Relaxed crystal structures

ScNb2N3 (C2/m), relaxed in r2SCAN:
{"group": "C2/m", "cell": {"a": 5.418, "b": 9.399, "c": 5.394, "beta": 108.56}, "sites": [["Sc", "4g", 0, 0.1676, 0], ["Nb", "2b", 0, 0.5, 0], ["Nb", "2c", 0, 0, 0.5], ["Nb", "4h", 0, 0.6487, 0.5], ["N", "4i", 0.2362, 0, 0.2366], ["N", "8j", 0.2524, 0.33, 0.2562]]}

Ta3Nb3Sb2 (P4mm), relaxed in r2SCAN:
{"group": "P4mm", "cell": {"a": 3.429, "c": 13.892}, "sites": [["Sb", "1a", 0, 0, 0.0792], ["Nb", "1b", 0.5, 0.5, 0.1861], ["Ta", "1a", 0, 0, 0.2995], ["Nb", "1b", 0.5, 0.5, 0.4135], ["Ta", "1a", 0, 0, 0.5278], ["Ta", "1b", 0.5, 0.5, 0.6425], ["Nb", "1a", 0, 0, 0.7545], ["Sb", "1b", 0.5, 0.5, 0.8623]]}

Ta3Nb3Sn2 (P4mm), relaxed in r2SCAN:
{"group": "P4mm", "cell": {"a": 3.48, "c": 12.595}, "sites": [["Sn", "1a", 0, 0, 0.0792], ["Nb", "1b", 0.5, 0.5, 0.2003], ["Ta", "1a", 0, 0, 0.321], ["Nb", "1b", 0.5, 0.5, 0.4442], ["Ta", "1a", 0, 0, 0.5681], ["Ta", "1b", 0.5, 0.5, 0.6917], ["Nb", "1a", 0, 0, 0.8111], ["Sn", "1b", 0.5, 0.5, 0.9331]]}

ZrNb3N5 (Cm), relaxed in r2SCAN:
{"group": "Cm", "cell": {"a": 9.955, "b": 4.275, "c": 7.068, "beta": 135.48}, "sites": [["Zr", "2a", 0.4, 0, 0.2], ["Nb", "2a", 0.2324, 0, 0.6362], ["Nb", "2a", 0.5949, 0, 0.8258], ["Nb", "2a", 0.7924, 0, 0.4043], ["N", "2a", 0.1018, 0, 0.7987], ["N", "2a", 0.3065, 0, 0.4118], ["N", "2a", 0.9058, 0, 0.2388], ["N", "2a", 0.699, 0, 0.6123], ["N", "2a", 0.5082, 0, 0.0195]]}

Nb3MoN5 (Cm), relaxed in r2SCAN:
{"group": "Cm", "cell": {"a": 9.681, "b": 4.276, "c": 6.862, "beta": 135.26}, "sites": [["Mo", "2a", 0.395, 0, 0.177], ["Nb", "2a", 0.2118, 0, 0.6208], ["Nb", "2a", 0.6139, 0, 0.8329], ["Nb", "2a", 0.7826, 0, 0.4002], ["N", "2a", 0.0907, 0, 0.7924], ["N", "2a", 0.3118, 0, 0.4153], ["N", "2a", 0.9085, 0, 0.2284], ["N", "2a", 0.6917, 0, 0.6056], ["N", "2a", 0.5039, 0, 0.004]]}

Nb5N6 (C2/m), relaxed in r2SCAN:
{"group": "C2/m", "cell": {"a": 5.278, "b": 9.267, "c": 5.3, "beta": 108.46}, "sites": [["Nb", "4g", 0, 0.1641, 0], ["Nb", "2c", 0, 0, 0.5], ["Nb", "4h", 0, 0.6491, 0.5], ["N", "4i", 0.2524, 0, 0.2276], ["N", "8j", 0.2562, 0.3273, 0.2606]]}
